Relaxed structures from a DFT study of Fe in place of Ti paired with a vacancy of O at the head-to-tail 90° domain wall on (101) in tetragonal PbTiO3

They can include metastable forms and reference structures, such as a clean host or a free molecule. Learned potentials proposed many of the starting structures, and made any amorphous part.

The defect with the wall at one place (FeO155Pb52Ti51, charge +1, net moment 5 μB), relaxed in r2SCAN+rVV10:
259
Lattice="5.7218 7.7498 0 -5.7218 7.7498 0 3.3436 -0.0001 37.0891" pbc="T T T"
O -4.185 5.814 0.41
O 1.537 5.814 0.41
O -4.185 9.689 0.41
O 1.537 9.688 0.41
O -1.318 1.938 0.47
O -1.318 5.813 0.47
O -1.318 9.688 0.47
O -1.318 13.563 0.47
O 0.131 3.874 1.837
O 0.131 7.749 1.838
O 5.853 7.749 1.838
O 0.131 11.624 1.837
Ti -0.06 1.935 2.091
Ti -0.06 5.81 2.091
Ti -0.06 9.685 2.091
Ti -0.06 13.56 2.091
Pb 2.704 3.871 2.219
Pb -3.017 7.746 2.218
Pb 2.704 7.746 2.219
Pb 2.705 11.62 2.219
O 1.478 1.936 3.274
O -1.38 5.81 3.287
O 1.477 5.81 3.274
O 4.342 5.81 3.288
O -1.38 9.685 3.287
O 1.478 9.685 3.274
O 4.342 9.685 3.288
O 1.478 13.56 3.274
O 2.791 3.871 4.695
O -2.932 7.746 4.694
O 2.79 7.746 4.694
O 2.791 11.62 4.695
Ti -3.189 5.807 4.954
Ti 2.532 5.807 4.955
Ti -3.19 9.682 4.955
Ti 2.532 9.682 4.955
Pb -0.446 3.867 5.058
Pb -0.446 7.743 5.057
Pb 5.275 7.743 5.058
Pb -0.446 11.619 5.057
O 1.228 1.932 6.141
O -1.626 5.808 6.133
O 1.227 5.806 6.141
O 4.094 5.808 6.135
O -1.627 9.681 6.133
O 1.227 9.682 6.141
O 4.094 9.681 6.136
O 1.228 13.556 6.14
O -0.325 3.867 7.563
O -0.323 7.742 7.564
O 5.4 7.742 7.565
O -0.325 11.618 7.562
Ti -0.592 1.929 7.812
Ti -0.591 5.804 7.809
Ti -0.591 9.68 7.808
Ti -0.592 13.554 7.811
Pb 2.146 3.866 7.923
Pb -3.575 7.742 7.922
Pb 2.148 7.74 7.923
Pb 2.147 11.616 7.92
O 0.982 1.932 8.993
O -1.891 5.802 9.001
O 0.981 5.801 8.995
O 3.832 5.805 9.005
O -1.89 9.678 9.002
O 0.982 9.68 8.993
O 3.832 9.675 9.007
O 0.982 13.55 8.992
O 2.279 3.866 10.429
O -3.444 7.74 10.419
O 2.277 7.738 10.419
O 2.284 11.613 10.427
Ti 2.016 1.929 10.672
Ti 2.014 5.804 10.673
Ti 2.018 9.677 10.669
Ti 2.016 13.551 10.668
Pb -0.968 3.868 10.759
Pb 4.749 7.737 10.771
Pb -0.971 7.751 10.757
Pb -0.967 11.612 10.763
O -2.129 5.805 11.843
O -2.132 9.67 11.847
O 0.707 1.918 11.864
O 0.705 5.801 11.863
O 3.589 5.808 11.857
O 0.709 9.674 11.858
O 3.589 9.66 11.857
O 0.709 13.553 11.861
O -0.819 3.855 13.259
O -0.818 7.741 13.281
O 4.911 7.731 13.31
O -0.82 11.616 13.252
Ti -1.024 5.817 13.496
Ti 4.692 5.789 13.513
Ti -1.029 9.688 13.522
Ti 4.696 9.698 13.509
Pb 1.722 3.879 13.622
Pb -3.995 7.753 13.581
Pb 1.702 7.765 13.611
Pb 1.718 11.62 13.629
O 0.512 1.921 14.685
O -2.343 5.755 14.72
O 0.495 5.759 14.685
O 3.361 5.777 14.734
O -2.362 9.708 14.723
O 0.505 9.699 14.687
O 3.375 9.677 14.743
O 0.517 13.523 14.689
O -3.825 7.736 16.019
O 1.875 7.742 16.044
O 1.855 3.859 16.151
Pb 4.803 7.772 16.23
O 1.891 11.6 16.151
Pb -0.931 4.096 16.319
Ti 1.884 1.931 16.352
Ti 1.961 5.832 16.366
Pb -0.925 7.799 16.431
Ti 1.975 9.68 16.386
Pb -0.899 11.544 16.418
Ti 1.88 13.595 16.355
O 0.402 1.731 17.543
O -2.4 5.813 17.497
O 0.442 5.831 17.502
O 3.34 5.918 17.545
O -2.416 9.653 17.49
O 0.466 9.651 17.511
O 0.429 13.693 17.535
O 3.384 9.516 17.573
O -0.889 3.927 18.909
O -0.903 7.761 18.897
O -0.93 11.548 18.87
Fe 4.984 5.643 19.139
Ti 4.938 9.906 19.088
Ti -0.719 5.893 19.188
Ti -0.715 9.662 19.209
Pb 2.255 3.88 19.319
Pb -3.559 7.777 19.318
Pb 2.126 7.75 19.319
Pb 2.12 11.788 19.333
O 0.561 1.856 20.251
O -2.233 5.824 20.345
O 0.62 5.85 20.346
O 3.483 5.927 20.324
O 3.523 9.529 20.303
O 0.682 13.588 20.326
O -2.253 9.681 20.354
O 0.631 9.679 20.358
O 2.179 3.888 21.721
O 2.207 11.615 21.718
O -3.547 7.765 21.785
O 2.122 7.756 21.795
Ti 2.427 5.833 22.023
Ti 2.414 9.687 22.023
Ti 2.401 13.585 22.044
Ti 2.422 1.949 22.061
Pb 5.377 7.765 22.126
Pb -0.345 3.9 22.19
Pb -0.342 7.754 22.21
Pb -0.332 11.653 22.19
O 0.855 1.966 23.189
O -1.996 5.815 23.209
O 0.857 5.798 23.208
O 3.735 5.82 23.2
O -1.99 9.711 23.227
O 0.869 9.72 23.212
O 3.732 9.687 23.188
O 0.868 13.54 23.209
O -0.454 3.879 24.629
O -0.43 7.76 24.634
O 5.29 7.757 24.608
O -0.45 11.639 24.638
Ti -0.191 5.817 24.912
Ti 5.525 5.829 24.913
Ti -0.19 9.704 24.915
Ti 5.525 9.689 24.903
Pb 2.778 3.887 25.045
Pb 2.777 7.76 25.033
Pb 2.777 11.635 25.037
Pb -2.944 7.757 25.052
O 1.117 1.943 26.071
O -1.754 5.823 26.076
O 1.12 5.815 26.084
O 3.967 5.831 26.074
O -1.751 9.694 26.081
O 1.121 9.7 26.086
O 3.967 9.685 26.067
O 1.118 13.577 26.082
O 2.667 3.883 27.5
O -3.058 7.758 27.504
O 2.657 7.758 27.5
O 2.667 11.632 27.497
Ti 2.915 1.946 27.779
Ti 2.909 5.822 27.778
Ti 2.909 9.694 27.774
Ti 2.912 13.568 27.778
Pb 0.164 3.88 27.905
Pb 0.164 7.757 27.904
Pb 5.886 7.758 27.907
Pb 0.164 11.634 27.906
O 1.349 1.946 28.943
O 1.349 5.818 28.944
O 1.35 9.697 28.944
O 4.221 9.693 28.946
O 1.35 13.568 28.944
O -1.499 5.818 28.951
O 4.221 5.822 28.95
O -1.498 9.696 28.954
O 0.042 3.88 30.369
O 0.043 7.756 30.369
O 5.766 7.756 30.368
O 0.042 11.632 30.37
Ti 0.29 5.818 30.642
Ti 6.013 5.818 30.643
Ti 0.29 9.693 30.642
Ti 6.013 9.693 30.642
Pb 3.269 3.881 30.765
Pb -2.452 7.754 30.765
Pb 3.269 7.755 30.764
Pb 3.269 11.629 30.763
O 1.603 1.943 31.817
O -1.274 5.818 31.811
O 1.602 5.817 31.817
O 4.448 5.819 31.811
O -1.273 9.692 31.811
O 1.602 9.693 31.817
O 4.449 9.692 31.81
O 1.602 13.568 31.818
O 3.139 3.879 33.235
O -2.583 7.754 33.236
O 3.138 7.754 33.235
O 3.139 11.629 33.235
Ti 3.379 1.941 33.504
Ti 3.378 5.816 33.504
Ti 3.378 9.691 33.504
Ti 3.378 13.565 33.504
Pb 0.644 3.878 33.617
Pb 0.644 7.752 33.617
Pb 6.366 7.752 33.617
Pb 0.644 11.627 33.617
O 1.817 1.941 34.671
O -1.03 5.815 34.687
O 1.816 5.816 34.671
O 4.692 5.816 34.687
O -1.03 9.69 34.687
O 1.817 9.691 34.671
O 4.692 9.69 34.687
O 1.816 13.565 34.671
O 0.49 3.877 36.082
O 0.49 7.752 36.082
O 6.212 7.752 36.082
O 0.49 11.627 36.082
Pb 3.655 3.874 36.445
Ti 0.672 5.813 36.361
Ti 6.393 5.813 36.361
Pb -2.067 7.749 36.445
Pb 3.655 7.749 36.445
Ti 0.671 9.688 36.361
Ti 6.393 9.688 36.361
Pb 3.655 11.624 36.445

The defect with the wall at one place (FeO155Pb52Ti51, charge +1, net moment 5 μB), relaxed in r2SCAN+rVV10 with forces of up to 0.13 eV/Å left:
259
Lattice="5.7218 7.7498 0 -5.7218 7.7498 0 3.1135 -0.0001 37.0891" pbc="T T T"
O 1.32 1.939 0.411
O 1.319 5.814 0.411
O 1.319 9.689 0.41
O 1.319 13.564 0.41
O -1.535 5.813 0.47
O 4.187 5.813 0.47
O -1.535 9.688 0.47
O 4.187 9.688 0.47
O -0.085 3.874 1.838
O -0.085 7.749 1.838
O 5.637 7.749 1.838
O -0.085 11.624 1.838
Ti -0.278 1.936 2.087
Ti -0.278 5.811 2.087
Ti -0.278 9.686 2.087
Ti -0.278 13.561 2.087
Pb 2.485 3.872 2.213
Pb -3.236 7.747 2.212
Pb 2.485 7.747 2.213
Pb 2.485 11.621 2.213
O 1.262 1.937 3.272
O -1.596 5.811 3.286
O 1.261 5.811 3.273
O 4.126 5.811 3.287
O -1.596 9.686 3.286
O 1.262 9.686 3.273
O 4.126 9.686 3.287
O 1.262 13.56 3.272
O 2.577 3.872 4.693
O -3.146 7.747 4.692
O 2.575 7.747 4.692
O 2.577 11.621 4.693
Ti -3.405 5.809 4.949
Ti -3.405 9.684 4.949
Ti 2.317 5.808 4.95
Pb -0.662 7.745 5.049
Ti 2.317 9.683 4.95
Pb -0.662 11.621 5.049
Pb -0.662 3.869 5.05
Pb 5.059 7.745 5.05
O 1.015 1.934 6.138
O -1.84 5.809 6.13
O 1.014 5.808 6.139
O 3.881 5.81 6.131
O -1.84 9.682 6.13
O 1.014 9.684 6.139
O 3.881 9.682 6.132
O 1.015 13.558 6.138
O -0.537 3.869 7.559
O -0.534 7.744 7.561
O 5.188 7.744 7.562
O -0.536 11.62 7.558
Ti -0.804 5.806 7.801
Ti 4.917 5.806 7.803
Ti -0.804 9.682 7.8
Ti 4.918 9.681 7.804
Pb 1.933 3.867 7.914
Pb -3.788 7.743 7.914
Pb 1.934 7.742 7.914
Pb 1.934 11.619 7.913
O 0.77 1.935 8.988
O -2.102 5.805 8.997
O 0.769 5.803 8.99
O 3.621 5.808 9
O -2.102 9.681 8.997
O 0.769 9.684 8.989
O 3.621 9.677 9.002
O 0.77 13.551 8.988
O 2.07 3.869 10.424
O -3.656 7.742 10.413
O 2.066 7.741 10.414
O 2.074 11.615 10.423
Ti 1.803 1.93 10.665
Pb -1.181 3.869 10.75
Ti 1.799 5.805 10.664
Pb -1.185 7.749 10.746
Ti 1.802 9.679 10.662
Ti 1.803 13.554 10.662
Pb 4.537 7.74 10.755
Pb -1.181 11.612 10.751
O -2.34 5.811 11.837
O 3.378 5.814 11.848
O -2.342 9.671 11.841
O 0.497 1.922 11.856
O 0.492 5.802 11.855
O 0.497 9.68 11.854
O 3.379 9.663 11.85
O 0.498 13.555 11.856
O -1.033 11.617 13.249
O -1.035 3.861 13.256
O -1.024 7.743 13.278
O 4.709 7.736 13.307
Ti -1.243 5.812 13.487
Ti 4.463 5.79 13.495
Ti -1.25 9.684 13.504
Ti 4.466 9.693 13.496
Pb 1.485 3.87 13.626
Pb -4.238 7.75 13.59
Pb 1.464 7.75 13.61
Pb 1.477 11.617 13.623
O 0.307 1.949 14.679
O -2.556 5.765 14.704
O 0.29 5.77 14.69
O 3.154 5.795 14.717
O -2.569 9.705 14.702
O 0.299 9.705 14.702
O 3.166 9.673 14.73
O 0.306 13.511 14.688
O -4.104 7.74 16.038
O 1.615 7.741 16.038
O 1.635 3.872 16.15
Pb 4.237 7.744 16.238
O 1.669 11.595 16.158
Pb -1.483 4.046 16.317
Ti 1.446 1.917 16.369
Ti 1.516 5.819 16.383
Pb -1.466 7.779 16.422
Ti 1.522 9.679 16.387
Pb -1.481 11.541 16.4
Ti 1.454 13.592 16.365
O -2.747 5.821 17.487
O 0.097 5.825 17.534
O 2.995 5.937 17.549
O 5.797 5.922 17.544
O 5.764 9.534 17.543
O -2.766 9.646 17.478
O 0.115 9.658 17.536
O 3.031 9.488 17.584
O 4.349 3.794 18.876
O -1.315 7.759 18.902
O 4.394 11.677 18.923
Fe 4.549 5.639 19.118
Ti 4.49 9.905 19.078
Ti -1.144 5.893 19.19
Ti -1.142 9.659 19.205
Pb 1.84 3.877 19.332
Pb -3.981 7.775 19.332
Pb 1.715 7.75 19.315
Pb 1.699 11.791 19.341
O 5.824 9.552 20.243
O 3.038 5.911 20.327
O 5.949 5.855 20.323
O 3.073 9.554 20.311
O 3.055 13.579 20.348
O 3.034 1.924 20.356
O 0.181 5.847 20.362
O 0.19 9.682 20.369
O 1.738 3.879 21.726
O 1.763 11.623 21.724
O 1.693 7.757 21.801
O 7.464 7.763 21.793
Ti 1.999 5.833 22.025
Ti 1.987 9.688 22.027
Ti 2 1.945 22.071
Pb 4.961 7.763 22.113
Ti 1.98 13.584 22.055
Pb -0.762 3.897 22.191
Pb -0.758 7.755 22.208
Pb -0.751 11.659 22.187
O 3.303 1.961 23.239
O 0.424 5.796 23.213
O 3.3 5.815 23.206
O 6.16 5.794 23.215
O 0.436 9.721 23.217
O 3.297 9.693 23.197
O 6.147 9.709 23.193
O 3.298 13.563 23.22
O 4.838 3.89 24.644
O -0.863 7.759 24.641
O 4.852 7.757 24.618
O 4.835 11.628 24.634
Ti -0.624 5.817 24.915
Ti 5.092 5.831 24.915
Ti -0.624 9.705 24.916
Ti 5.091 9.687 24.905
Pb 2.347 3.89 25.047
Pb 2.347 7.76 25.033
Pb 2.346 11.632 25.04
Pb -3.374 7.757 25.058
O 3.536 1.944 26.087
O 0.684 5.814 26.09
O 3.53 5.83 26.079
O 6.403 5.828 26.088
O 0.685 9.701 26.091
O 3.531 9.686 26.073
O 6.402 9.691 26.077
O 3.533 13.571 26.082
O 2.227 3.883 27.505
O 2.218 7.758 27.504
O 7.947 7.758 27.509
O 2.226 11.632 27.503
Ti 2.476 1.946 27.781
Ti 2.469 5.822 27.779
Ti 2.469 9.693 27.775
Ti 2.473 13.567 27.78
Pb -0.275 3.879 27.904
Pb -0.275 7.757 27.903
Pb 5.447 7.758 27.907
Pb -0.275 11.633 27.905
O 0.907 5.818 28.948
O 6.631 5.818 28.949
O 0.908 9.696 28.947
O 6.63 9.696 28.947
O 3.782 1.946 28.96
O 3.779 5.822 28.954
O 3.779 9.693 28.951
O 3.781 13.567 28.957
O 5.32 3.882 30.374
O -0.401 7.756 30.372
O 5.322 7.756 30.372
O 5.32 11.63 30.372
Ti -0.153 5.817 30.642
Ti 5.57 5.818 30.643
Ti -0.153 9.693 30.642
Ti 5.57 9.693 30.642
Pb 2.827 3.881 30.763
Pb -2.895 7.754 30.763
Pb 2.827 7.755 30.762
Pb 2.827 11.628 30.762
O 4.004 1.942 31.814
O 1.157 5.817 31.82
O 4.004 5.819 31.814
O 6.879 5.818 31.821
O 1.157 9.692 31.82
O 4.004 9.692 31.813
O 6.88 9.693 31.82
O 4.004 13.567 31.814
O 2.692 3.879 33.238
O 2.692 7.754 33.238
O 8.414 7.754 33.239
O 2.692 11.628 33.238
Ti 2.933 1.941 33.503
Ti 2.933 5.816 33.503
Ti 2.933 9.69 33.503
Ti 2.933 13.565 33.503
Pb 0.199 3.877 33.615
Pb 0.199 7.752 33.614
Pb 5.921 7.752 33.615
Pb 0.199 11.627 33.614
O 4.245 1.941 34.69
O 1.37 5.816 34.672
O 4.245 5.816 34.69
O 7.092 5.815 34.672
O 1.37 9.691 34.672
O 4.245 9.69 34.689
O 7.092 9.691 34.672
O 4.245 13.565 34.689
O 5.764 3.877 36.084
O 0.042 7.752 36.083
O 5.764 7.752 36.083
O 5.764 11.627 36.083
Pb 3.208 3.875 36.441
Ti 0.224 5.813 36.359
Ti 5.946 5.813 36.359
Pb -2.514 7.749 36.441
Pb 3.208 7.749 36.441
Ti 0.224 9.688 36.359
Ti 5.946 9.688 36.359
Pb 3.208 11.624 36.441

The defect with the wall at one place (FeO155Pb52Ti51, charge +1, net moment 5 μB), relaxed in r2SCAN+rVV10:
259
Lattice="5.7218 7.7498 0 -5.7218 7.7498 0 2.8701 -0.0001 37.0891" pbc="T T T"
O 1.335 1.938 0.411
O 1.335 5.813 0.411
O 1.335 9.688 0.41
O 1.335 13.563 0.41
O -1.518 5.813 0.469
O 4.204 5.813 0.469
O -1.518 9.688 0.468
O 4.204 9.688 0.469
O -0.064 3.875 1.837
O -0.064 7.75 1.837
O 5.658 7.75 1.837
O -0.064 11.625 1.837
Ti -0.259 1.938 2.084
Ti -0.259 5.813 2.084
Ti -0.259 9.688 2.084
Ti -0.259 13.563 2.084
Pb 2.501 3.875 2.208
Pb -3.221 7.75 2.208
Pb 2.501 7.75 2.209
Pb 2.5 11.625 2.209
O 1.284 1.938 3.27
O -1.574 5.813 3.286
O 1.283 5.812 3.271
O 4.148 5.813 3.286
O -1.574 9.687 3.285
O 1.283 9.688 3.271
O 4.148 9.687 3.286
O 1.283 13.562 3.27
O 2.603 3.875 4.691
O -3.12 7.749 4.689
O 2.601 7.75 4.69
O 2.603 11.624 4.691
Ti -3.379 5.812 4.945
Ti 2.343 5.812 4.946
Ti -3.379 9.687 4.945
Ti 2.342 9.687 4.946
Pb -0.637 3.873 5.044
Pb -0.637 7.749 5.043
Pb 5.084 7.75 5.044
Pb -0.637 11.625 5.043
O 1.043 1.938 6.136
O -1.813 5.813 6.127
O 1.042 5.811 6.137
O 3.909 5.814 6.127
O -1.812 9.685 6.126
O 1.042 9.687 6.137
O 3.908 9.685 6.128
O 1.043 13.561 6.136
O -0.505 3.873 7.554
O -0.502 7.748 7.557
O 5.22 7.749 7.558
O -0.505 11.624 7.553
Ti -0.773 1.935 7.798
Ti -0.772 5.81 7.795
Ti -0.771 9.686 7.794
Ti -0.772 13.561 7.796
Pb 1.966 3.872 7.907
Pb -3.756 7.748 7.907
Pb 1.967 7.747 7.909
Pb 1.966 11.623 7.907
O 0.802 1.94 8.985
O -2.069 5.81 8.992
O 0.801 5.806 8.986
O 3.654 5.812 8.994
O -2.068 9.685 8.991
O 0.802 9.689 8.985
O 3.654 9.683 8.997
O 0.803 13.555 8.985
O 2.111 3.873 10.419
O -3.617 7.747 10.407
O 2.104 7.746 10.408
O 2.113 11.62 10.42
Ti 1.837 1.935 10.656
Pb -1.145 3.871 10.745
Ti 1.835 5.808 10.656
Pb -1.148 7.749 10.738
Pb 4.574 7.746 10.749
Ti 1.838 9.683 10.654
Pb -1.144 11.619 10.74
Ti 1.838 13.559 10.655
O -2.3 5.818 11.831
O 3.42 5.821 11.837
O -2.301 9.674 11.831
O 3.419 9.667 11.841
O 0.541 1.929 11.855
O 0.537 5.808 11.854
O 0.541 9.683 11.852
O 0.542 13.559 11.853
O -0.999 3.867 13.25
O -0.992 11.62 13.239
O -0.983 7.746 13.276
O 4.75 7.742 13.301
Ti -1.232 5.812 13.482
Ti 4.482 5.794 13.486
Ti -1.238 9.687 13.487
Ti 4.481 9.693 13.492
Pb 1.493 3.869 13.63
Pb 1.474 7.743 13.601
Pb -4.232 7.756 13.607
Pb 1.487 11.622 13.614
O 0.331 1.965 14.688
O -2.533 5.77 14.694
O 0.316 5.772 14.698
O 3.185 5.802 14.702
O -2.539 9.71 14.686
O 0.324 9.713 14.702
O 3.192 9.677 14.718
O 0.334 13.51 14.687
O 1.605 7.742 16.038
O -4.125 7.745 16.065
O 1.637 3.882 16.175
O 1.669 11.592 16.18
Pb -1.589 4.019 16.335
Pb 4.122 7.733 16.256
Ti 1.351 1.922 16.401
Ti 1.406 5.824 16.393
Pb -1.601 7.776 16.432
Ti 1.402 9.675 16.377
Pb -1.603 11.544 16.407
Ti 1.374 13.583 16.379
O -2.776 5.826 17.498
O -2.802 9.645 17.495
O 0.063 9.661 17.546
O 0.031 13.644 17.549
O 0.056 5.823 17.559
O 2.955 5.969 17.574
O 2.979 9.451 17.604
O 5.709 9.583 17.562
O 4.234 3.802 18.886
O -1.424 7.756 18.917
O 4.265 11.667 18.933
Fe 4.266 5.651 19.104
Ti 4.221 9.899 19.09
Ti -1.427 5.891 19.207
Ti -1.432 9.664 19.223
Pb 1.52 3.938 19.35
Pb 1.402 7.769 19.315
Pb 7.142 7.762 19.336
Pb 1.356 11.754 19.347
O 5.569 9.419 20.235
O 2.776 5.852 20.348
O 5.692 5.934 20.294
O 2.822 9.624 20.329
O 2.816 1.93 20.376
O -0.037 5.824 20.361
O -0.032 9.687 20.364
O 2.838 13.571 20.368
O 1.444 3.854 21.728
O 1.467 11.643 21.726
O 1.447 7.758 21.797
O 7.225 7.757 21.798
Ti 1.72 5.829 22.021
Ti 1.707 9.696 22.024
Ti 1.729 1.935 22.08
Pb 4.687 7.762 22.092
Ti 1.711 13.585 22.066
Pb -1.043 3.899 22.196
Pb -1.025 7.755 22.204
Pb -1.039 11.656 22.195
O 3.031 1.965 23.249
O 0.146 5.796 23.209
O 3.014 5.794 23.214
O 5.887 5.806 23.215
O 0.157 9.718 23.213
O 3.012 9.708 23.203
O 5.874 9.687 23.194
O 3.028 13.551 23.232
O 4.573 3.887 24.641
O -1.134 7.756 24.64
O 4.569 7.753 24.632
O 4.573 11.623 24.632
Ti -0.894 5.813 24.916
Ti 4.824 5.832 24.914
Ti -0.893 9.701 24.917
Ti 4.823 9.679 24.904
Pb 2.078 3.892 25.047
Pb 2.081 7.756 25.027
Pb 2.078 11.623 25.041
Pb -3.642 7.753 25.062
O 3.271 1.941 26.09
O 0.417 5.81 26.088
O 3.262 5.819 26.08
O 6.135 5.828 26.088
O 0.418 9.698 26.09
O 3.262 9.688 26.073
O 6.134 9.682 26.076
O 3.268 13.566 26.085
O 1.962 3.878 27.509
O 1.957 7.753 27.503
O 7.687 7.753 27.511
O 1.962 11.629 27.507
Ti 2.218 1.943 27.782
Ti 2.211 5.818 27.778
Ti 2.211 9.688 27.774
Ti 2.215 13.563 27.782
Pb -0.533 3.874 27.903
Pb -0.532 7.752 27.901
Pb 5.189 7.753 27.904
Pb -0.532 11.63 27.903
O 0.648 5.815 28.946
O 6.372 5.815 28.948
O 0.648 9.691 28.945
O 6.371 9.69 28.946
O 3.523 1.942 28.962
O 3.52 5.818 28.954
O 3.52 9.688 28.951
O 3.523 13.562 28.959
O 5.068 3.878 30.374
O -0.654 7.752 30.373
O 5.069 7.752 30.375
O 5.068 11.626 30.372
Ti -0.401 5.814 30.641
Ti 5.322 5.814 30.643
Ti -0.401 9.689 30.64
Ti 5.323 9.689 30.642
Pb 2.579 3.878 30.761
Pb -3.142 7.751 30.762
Pb 2.579 7.752 30.76
Pb 2.579 11.624 30.76
O 3.757 1.939 31.814
O 0.909 5.813 31.818
O 3.756 5.814 31.813
O 6.632 5.814 31.82
O 0.909 9.689 31.818
O 3.756 9.689 31.812
O 6.632 9.689 31.82
O 3.756 13.563 31.813
O 2.451 3.876 33.239
O 2.451 7.751 33.239
O 8.173 7.751 33.239
O 2.451 11.625 33.239
Ti 2.696 1.939 33.503
Ti 2.696 5.814 33.503
Ti 2.696 9.688 33.502
Ti 2.696 13.563 33.502
Pb -0.038 3.876 33.612
Pb -0.039 7.751 33.612
Pb 5.684 7.751 33.613
Pb -0.038 11.625 33.612
O 4.008 1.938 34.689
O 1.133 5.813 34.671
O 4.008 5.814 34.689
O 6.855 5.813 34.672
O 1.133 9.688 34.671
O 4.008 9.688 34.688
O 6.855 9.688 34.672
O 4.008 13.563 34.688
O 5.534 3.876 36.084
O -0.189 7.75 36.084
O 5.534 7.75 36.084
O 5.534 11.625 36.084
Pb 2.978 3.876 36.437
Ti -0.004 5.813 36.359
Ti 5.718 5.813 36.359
Pb -2.743 7.75 36.437
Pb 2.978 7.75 36.438
Ti -0.004 9.688 36.359
Ti 5.718 9.688 36.359
Pb 2.978 11.625 36.437
